Relaxed structures: amorphous Si68P25Zn7 oxide

A learned potential made each cell by melting and quenching, and DFT then relaxed it at 0 K.

A cell of the glass, with its volume free (O66P8Si22Zn2), relaxed in r2SCAN+rVV10:
98
Lattice="11.1555 0 0 0 11.1555 0 0 0 11.1555" pbc="T T T"
O 10.516 5.586 0.129
O 7.186 1.623 0.152
Si 1.216 10.188 0.192
Si 4.805 6.445 0.408
O 2.758 2.417 0.579
O 8.025 6.776 0.909
P 1.297 2.802 1.086
O 4.105 0.384 1.223
O 3.868 5.394 1.201
Si 2.253 5.494 1.157
O 5.292 7.721 1.347
Si 7.568 1.545 1.688
O 0.656 1.736 1.834
O 1.358 10.112 1.763
O 1.619 4.11 1.851
O 1.696 6.766 1.864
O 9.143 1.462 2.006
O 6.707 0.231 2.142
Si 5.142 0.043 2.429
O 6.911 2.805 2.516
O 6.219 5.224 2.747
O 8.706 4.621 2.804
Zn 8.415 6.67 2.751
P 5.609 8.193 2.77
O 4.978 9.622 2.857
P 7.288 4.236 2.998
Zn 0.44 7.208 3.092
O 7.025 8.134 3.199
Si 0.974 10.193 3.333
Si 9.847 1.144 3.446
O 10.694 10.947 3.468
O 4.751 1.038 3.627
O 4.683 7.353 3.678
O 0.926 8.765 3.986
O 9.857 6.828 4.061
O 2.126 11.099 4.079
O 8.485 0.868 4.314
O 10.597 2.329 4.279
O 3.072 5.6 4.648
O 7.25 4.011 4.676
O 1.475 3.8 4.947
Si 4.271 6.618 5.037
Si 4.982 1.435 5.159
O 0.835 6.257 5.217
O 5.006 3.117 5.256
Si 0.424 2.639 5.511
P 6.052 4.18 5.614
P 1.899 5.159 5.6
O 5.463 5.593 5.586
Si 10.459 6.852 5.562
Si 2.31 0.248 5.651
Si 7.947 0.661 5.794
O 6.315 0.772 5.758
O 3.688 1.035 5.981
O 1.123 1.283 6.067
O 3.907 7.75 6.084
O 10.348 8.358 6.145
O 8.503 10.412 6.353
O 2.429 10.01 6.471
O 8.401 1.931 6.699
O 10.888 3.353 6.77
O 9.992 5.836 6.751
O 6.585 3.949 7.013
O 2.23 5.112 7.018
Si 3.471 8.944 7.103
Si 9.388 9.254 7.079
O 4.845 9.68 7.6
Si 7.759 2.995 7.728
Si 10.277 4.531 7.671
O 8.334 8.215 7.739
O 8.872 4.007 8.238
O 10.276 9.96 8.246
O 2.757 8.236 8.362
O 6.961 2.233 8.853
O 0.093 4.768 8.966
Si 5.46 9.698 9.117
Si 7.893 8.001 9.284
O 6.317 8.345 9.38
O 6.416 10.926 9.43
O 8.865 0.523 9.655
O 8.114 6.439 9.652
Si 9.712 10.302 9.74
Si 7.33 1.026 9.842
Si 3.093 8.403 9.935
O 4.325 1.418 10.056
O 4.183 9.609 10.113
O 8.76 9.054 10.178
P 0.314 4.827 10.497
O 3.8 7.077 10.476
O 1.788 5.307 10.711
O 1.748 8.806 10.705
O 2.182 0.243 10.787
O 10.894 10.488 10.808
O 0.472 3.256 10.947
O 6.069 5.792 10.856
P 7.67 5.73 11.022
P 3.429 1.092 11.144
O 8.046 4.324 11.106

A cell of the glass, with its volume free (O67P8Si22Zn3), relaxed in r2SCAN+rVV10:
100
Lattice="11.3432 0 0 0 11.3432 0 0 0 11.3432" pbc="T T T"
Zn 5.011 2.198 0.111
Si 0.249 9.503 0.28
O 11.282 1.498 0.593
O 1.23 8.272 0.553
O 8.427 10.117 0.651
O 4.03 5.623 0.875
O 0.838 5.689 0.875
O 8.151 5.052 1.46
Si 1.127 7.072 1.645
O 10.848 9.973 1.619
O 4.85 1.786 1.891
O 4.92 7.717 1.971
Si 9.268 9.945 2.022
P 4.02 6.521 2.08
O 3.549 10.952 2.24
O 2.555 7 2.387
P 4.703 0.498 2.691
O 11.337 7.374 2.729
O 8.992 8.521 2.773
Zn 4.629 9.373 2.821
O 5.921 10.926 2.816
O 8.941 11.189 2.952
Si 8.213 4.976 3.075
O 4.278 5.731 3.398
O 8.535 3.446 3.472
O 9.337 6.002 3.599
Si 9.952 7.473 3.577
O 6.811 5.436 3.693
O 4.428 1.015 4.176
O 5.144 3.526 4.401
Si 5.413 5.106 4.391
Si 9.54 11.269 4.444
O 10.897 10.388 4.494
O 9.866 1.471 4.704
O 4.179 8.701 4.651
O 2.121 10.892 4.743
Si 8.918 2.755 4.885
O 1.436 8.017 5.024
Si 4.441 2.295 5.138
O 10.321 8.055 5.071
Si 0.232 9.125 5.247
O 8.392 10.611 5.386
O 0.553 5.418 5.493
O 7.577 2.297 5.646
O 2.938 2.685 5.601
O 9.693 3.897 5.697
O 5.36 5.66 5.906
Si 1.441 6.697 5.985
P 4.527 9.111 6.023
O 5.842 9.913 6.021
O 8.064 6.897 6.06
O 2.924 6.191 6.245
P 2.084 10.751 6.191
Si 11.068 4.311 6.37
O 5.194 1.916 6.525
Si 7.337 10.34 6.539
O 0.589 2.979 6.647
O 0.85 9.872 6.644
O 3.425 10.023 6.744
Si 2.036 2.332 6.877
Si 6.749 1.851 6.952
Si 4.349 6.3 7.01
O 4.713 7.957 7.027
O 1.997 0.682 7.072
P 8.253 7.553 7.334
O 7.053 0.31 7.412
O 0.801 7.182 7.417
O 7.901 9.074 7.417
O 9.738 0.952 7.485
O 10.658 5.031 7.775
O 9.641 7.497 8.06
O 7.077 2.826 8.185
O 2.635 2.894 8.255
Si 10.963 6.53 8.287
O 7.292 6.889 8.441
O 4.345 5.742 8.474
P 9.733 0.858 8.937
O 11.225 0.852 9.462
O 9.014 10.904 9.462
O 9.032 1.987 9.728
Si 7.462 2.547 9.736
Si 2.493 3.065 9.849
O 0.03 6.412 9.834
P 7.306 7.188 9.992
O 7.73 8.67 10.053
O 1.284 4.093 10.169
Zn 4.516 5.47 10.333
O 2.036 1.577 10.438
O 6.463 1.589 10.478
O 3.901 3.475 10.498
O 7.588 4.001 10.463
Si 8.909 9.698 10.529
O 8.508 6.423 10.599
O 6.013 6.842 10.588
O 10.401 9.063 10.581
Si 0.253 5.135 10.827
P 0.698 0.902 10.854
O 1.118 10.742 11
O 10.146 4.469 11.101
Si 8.615 4.909 11.29

A cell of the glass, with its volume free (O66P8Si22Zn2), relaxed in r2SCAN+rVV10:
98
Lattice="11.2068 0 0 0 11.2068 0 0 0 11.2068" pbc="T T T"
Si 7.734 8.368 0.072
Si 6.489 5.598 0.177
O 7.722 4.543 0.343
O 3.177 4.014 0.399
P 9.227 4.265 0.633
O 6.999 7.05 0.648
P 1.358 8.113 0.755
O 0.325 9.163 0.907
Zn 9.826 1.084 1.025
O 5.252 5.174 1.136
O 1.567 2.045 1.246
O 0.895 6.73 1.279
O 8.231 9.311 1.286
O 9.467 3.019 1.384
O 9.748 5.526 1.36
O 5.947 10.463 1.404
P 4.265 4.008 1.539
O 2.65 8.523 1.534
O 4.898 2.74 1.84
O 8.208 0.491 1.875
P 7.304 10.494 1.939
O 0.08 0.364 2.25
O 2.572 11.155 2.155
Si 10.807 6.398 2.3
P 1.43 1.064 2.474
O 3.427 4.659 2.683
Si 2.775 9.664 2.72
Zn 10.674 9.566 2.768
O 10.175 7.69 2.891
O 0.28 5.38 3.347
O 4.12 9.235 3.511
O 7.291 10.049 3.48
O 1.672 1.75 3.737
O 1.522 9.414 3.789
Si 3.604 5.05 4.239
O 3.856 6.647 4.228
O 9.862 10.222 4.37
Si 8.364 10.544 4.585
Si 4.146 8.15 4.721
O 4.883 4.247 4.828
O 8.07 0.946 4.857
Si 0.651 5.104 4.877
O 2.232 4.76 5.027
O 7.475 3.248 5.303
O 10.891 3.932 5.384
O 5.595 8.072 5.443
Si 1.661 9.504 5.437
Si 6.177 4.177 5.781
O 6.846 5.662 5.764
O 3.006 8.63 5.77
O 0.306 6.332 5.864
O 1.835 11.011 5.907
P 8.079 1.98 5.96
O 7.716 9.937 6.01
O 0.41 8.868 6.215
Si 6.191 6.955 6.438
O 9.51 2.139 6.465
O 1.049 2.172 6.671
Si 10.899 3.011 6.683
Si 0.303 7.46 6.985
O 7.181 1.537 7.119
Si 1.543 0.733 7.189
O 5.687 3.545 7.187
O 7.364 7.786 7.249
P 7.479 9.331 7.355
O 5.074 6.403 7.455
O 10.172 7.436 7.92
O 6.171 9.866 7.945
O 1.597 7.319 7.959
O 0.325 0.222 8.118
O 2.912 0.778 8.058
O 10.839 3.839 8.064
P 6.652 2.773 8.248
O 8.67 9.581 8.27
O 7.85 3.608 8.441
Si 4.77 6.5 9.043
Si 9.721 8.519 9.038
O 5.863 2.067 9.246
O 3.305 5.919 9.371
Si 1.868 6.651 9.39
O 4.722 8.083 9.362
O 10.964 9.37 9.491
Si 5.483 9.499 9.45
Si 3.155 0.372 9.614
Si 0.046 4.161 9.576
O 0.678 5.638 9.718
Si 0.242 10.925 9.683
O 4.441 10.628 9.775
O 5.918 5.717 9.87
O 1.137 3.131 10.15
O 1.816 10.823 10.151
O 8.942 7.867 10.293
O 6.782 9.259 10.334
O 9.886 4.229 10.447
O 10.477 0.603 10.541
O 3.338 1.693 10.498
O 1.875 7.824 10.537
Si 2.307 2.69 11.177

A cell of the glass, with its volume free (O66P8Si22Zn2), relaxed in r2SCAN+rVV10:
98
Lattice="11.3563 0 0 0 11.3563 0 0 0 11.3563" pbc="T T T"
O 2.097 0.332 0.084
O 2.83 2.853 0.087
Si 1.533 1.862 0.17
Si 4.273 3.227 0.687
O 1.906 5.56 1.038
O 6.855 8.51 1.061
O 3.239 9.36 1.16
Zn 8.174 10.268 1.198
P 8.341 7.593 1.261
O 9.334 8.733 1.262
Si 2.254 10.668 1.298
O 4.818 1.933 1.514
O 0.672 2.074 1.469
O 4.184 4.493 1.698
O 0.818 10.076 1.856
O 0.464 7.518 2.106
Si 3.062 5.567 2.157
O 8.291 6.599 2.32
O 3.763 7.009 2.319
Zn 10.924 3.158 2.398
O 2.955 0.163 2.492
Si 3.534 8.572 2.57
O 9.216 2.213 2.688
Si 4.109 1.231 2.807
P 0.735 8.777 2.765
O 8.133 11.276 2.758
O 4.802 9.191 3.347
P 8.951 0.964 3.446
O 10.937 4.613 3.474
O 2.165 8.797 3.485
O 3.333 2.375 3.647
O 2.679 4.997 3.638
O 5.238 0.46 3.667
O 10.323 0.362 3.944
O 11.062 9.155 3.876
O 5.149 4.059 4.273
Si 5.324 10.35 4.342
Si 3.481 3.795 4.357
O 7.266 5.383 4.711
O 8.184 1.266 4.807
O 6.824 10.103 4.829
Si 10.682 10.394 4.851
Si 10.567 4.622 4.996
P 6.186 4.467 5.299
O 7.989 7.884 5.273
O 9.464 3.471 5.39
O 9.806 5.983 5.499
Si 8.276 6.373 5.658
O 9.364 10.047 5.709
O 4.338 10.232 5.651
O 0.631 10.712 5.717
Si 7.885 9.402 5.807
Si 8.341 2.48 5.862
O 6.866 3.234 5.905
O 3.022 3.687 5.886
O 0.478 4.337 5.96
O 1.219 1.794 6.351
O 5.387 5.227 6.36
Si 1.59 3.362 6.572
Si 1.259 0.273 6.89
O 4.999 1.01 6.872
P 4.294 11.094 6.967
O 7.666 6.104 7.16
O 8.719 1.933 7.349
O 7.31 9.48 7.322
O 2.776 11.172 7.265
O 5.5 7.62 7.467
Si 6.088 6.129 7.558
O 4.84 10.124 8.086
O 0.402 0.054 8.214
O 1.686 3.617 8.157
Si 6.014 8.996 8.159
O 2.296 7.918 8.262
O 10.448 3.328 8.528
P 9.01 2.735 8.688
O 11.176 8.627 8.754
O 9.462 10.548 8.76
O 5.663 5.401 8.886
O 7.989 3.7 9.032
Si 0.55 3.484 9.291
P 1.316 8.307 9.271
Si 11.234 10.258 9.252
O 9.197 1.569 9.735
O 6.372 8.665 9.706
O 1.396 9.729 9.943
P 9.231 0.017 10.021
O 3.259 5.538 10.146
O 0.716 2.154 10.156
O 0.654 4.795 10.216
Si 4.861 5.324 10.273
O 1.241 7.294 10.473
O 10.62 11.043 10.674
Si 1.789 5.794 10.799
O 5.19 3.842 10.857
O 8.03 11.1 10.862
Si 6.58 7.705 10.983
O 5.426 6.598 11.127
O 8.095 7.028 11.116

A cell of the glass, with its volume free (O66P8Si22Zn2), relaxed in r2SCAN+rVV10:
98
Lattice="11.2255 0 0 0 11.2255 0 0 0 11.2255" pbc="T T T"
Si 5.726 0.282 0.736
O 3.406 5.628 0.803
O 10.875 8.402 0.897
O 4.156 11.204 0.861
Si 7.404 6.542 0.995
O 3.265 8.811 1.036
O 6.65 10.265 1.089
O 5.198 3.87 1.26
O 5.809 6.258 1.334
Si 1.253 1.056 1.543
O 6.289 1.645 1.46
O 8.207 5.246 1.506
P 4.616 5.327 1.583
O 1.853 10.761 1.634
P 3.265 10.128 1.694
O 7.751 7.924 1.755
O 10.991 1.126 2.031
P 11.019 8.251 2.329
Si 6.978 9.228 2.301
P 5.767 2.824 2.354
O 2.265 1.974 2.577
O 1.264 8.077 2.811
O 6.971 3.526 2.999
Si 8.322 4.504 2.956
O 10.305 6.987 2.957
O 5.642 8.793 3.014
O 4.373 5.319 3.11
O 3.739 10.249 3.12
O 9.594 3.662 3.249
O 10.49 9.46 3.194
O 4.742 2.365 3.254
O 7.933 10.03 3.316
Zn 10.641 2.223 3.488
O 8.27 5.735 4.045
P 2.325 2.205 4.131
O 2.017 6.02 4.221
Si 9.201 9.598 4.191
Si 1.886 7.639 4.257
Si 4.68 9.118 4.302
Si 3.373 5.17 4.429
Si 9.53 6.696 4.378
O 3.342 8.207 4.404
O 2.877 3.607 4.485
O 0.929 2.074 4.667
O 3.176 1.126 4.857
O 9.019 8.149 4.914
O 9.411 10.805 5.224
O 5.568 8.094 5.328
O 4.825 10.494 5.266
O 10.636 6.07 5.392
O 0.939 8.324 5.374
P 4.511 0.718 5.709
O 5.607 1.662 5.685
O 4.233 5.712 5.652
Si 5.285 6.824 6.263
O 6.61 5.884 6.457
O 0.399 10.578 6.603
Si 10.134 11.173 6.607
O 10.185 1.55 6.737
Si 1.148 9.15 6.742
O 9.003 4.845 6.822
Si 10.575 5.258 6.79
O 0.179 3.865 6.876
O 2.679 9.521 7.031
O 3.872 0.594 7.141
O 2.07 6.578 7.379
Si 7.745 5.572 7.515
Si 10.881 2.608 7.742
O 4.928 7.38 7.725
O 9.343 10.546 7.871
O 0.495 8.411 8.044
O 10.965 6.082 8.149
Si 3.353 10.568 8.059
O 8.309 6.91 8.201
O 7.449 1.652 8.437
P 1.066 6.938 8.4
O 7.3 4.439 8.646
O 0.771 1.915 8.666
O 9.707 3.12 8.773
O 4.55 9.826 8.787
Si 8.135 3.138 8.994
Si 5.172 8.329 9.018
O 6.757 8.741 9.19
O 2.343 11.139 9.183
Si 9.638 10.315 9.441
Si 8.033 7.822 9.501
Si 1.093 0.752 9.755
O 9.279 8.81 9.835
P 7.439 1.122 9.899
O 1.397 6.921 9.865
O 11.036 10.964 9.891
O 8.461 0.047 10.191
O 4.669 7.584 10.298
O 6.062 0.663 10.37
O 7.846 2.5 10.541
O 7.735 6.751 10.677
Zn 2.941 7.304 10.954
O 1.443 1.433 11.188

A cell of the glass, with its volume free (O67P8Si22Zn3), relaxed in r2SCAN+rVV10:
100
Lattice="11.6196 0 0 0 11.6196 0 0 0 11.6196" pbc="T T T"
O 10.126 5.751 0.089
O 7.786 4.774 0.182
Si 5.683 9.229 0.318
O 7.183 8.483 0.519
O 5.53 10.888 0.5
O 6.068 2.182 0.566
Si 10.98 9.555 0.601
O 8.519 0.267 0.699
O 4.188 3.801 0.951
P 8.88 5.319 0.964
O 9.683 8.874 1.253
Zn 6.713 0.543 1.362
Si 8.27 8.193 1.643
O 8.597 6.586 1.832
O 0.355 10.089 1.756
O 9.533 4.312 1.97
O 5.297 9.025 2.049
O 3.258 1.833 2.538
Si 3.957 3.286 2.48
O 5.518 5.888 2.797
O 7.707 8.71 3.092
O 7.134 0.516 3.258
O 0.113 0.553 3.307
O 5.387 3.142 3.29
O 3.013 4.335 3.323
Si 0.208 10.533 3.287
Si 6.107 8.924 3.383
Si 10.062 4.21 3.497
O 10.962 2.859 3.58
O 10.96 5.503 3.856
O 10.472 9.915 3.905
Zn 2.24 1.671 3.995
P 5.559 6.259 4.204
O 1.497 10.035 4.186
O 5.898 10.241 4.381
P 6.447 0.047 4.489
P 11.212 1.565 4.457
O 8.798 4.095 4.464
O 5.592 7.793 4.466
O 0.944 7.472 4.722
O 5.229 0.966 4.845
Si 5.348 2.607 4.813
Si 3.286 4.55 4.912
O 6.797 5.735 5.005
Si 11.202 6.595 5.022
O 4.338 5.787 5.093
O 9.947 7.627 5.108
O 10.049 1.099 5.2
O 0.906 1.824 5.228
Si 10.193 9.222 5.348
O 3.943 3.133 5.441
Si 1.313 8.932 5.39
Si 7.623 4.421 5.493
O 6.632 3.14 5.611
O 7.299 0.154 5.75
O 1.931 4.744 5.699
O 9.027 9.919 6.138
O 11.583 9.37 6.193
O 11.373 5.846 6.456
O 2.52 8.824 6.463
O 8.258 4.757 6.915
Si 8.148 10.998 6.912
Si 1.176 5.294 7.014
O 2.068 6.477 7.613
O 8.902 0.545 7.728
Si 2.44 8.032 7.89
O 7.23 10.098 7.873
O 0.901 4.088 8.045
O 10.629 2.516 8.228
O 4.268 4.574 8.283
Si 8.061 4.522 8.497
Si 9.245 1.771 8.692
O 8.119 2.925 8.782
O 3.789 8.101 8.783
O 1.234 8.61 8.835
O 6.646 5.198 8.911
P 0.284 3.032 9.018
O 9.247 5.32 9.22
O 6.231 0.328 9.396
P 5.18 4.92 9.363
Si 6.863 10.483 9.415
O 1.173 1.994 9.48
O 11.52 6.515 9.672
Si 0.895 7.699 10.143
O 8.401 10.554 10.144
O 9.512 1.176 10.199
O 11.28 3.925 10.17
Si 10.524 5.375 10.176
O 4.796 6.138 10.241
O 6.042 9.371 10.193
Si 3.84 7.469 10.309
O 5.444 3.793 10.432
O 2.291 7.049 10.649
Zn 4.869 0.332 10.661
O 3.875 1.907 10.953
P 9.173 11.533 11.036
O 0.173 8.556 11.285
O 10.54 10.846 11.301
P 4.893 2.85 11.541
O 4.323 8.367 11.526
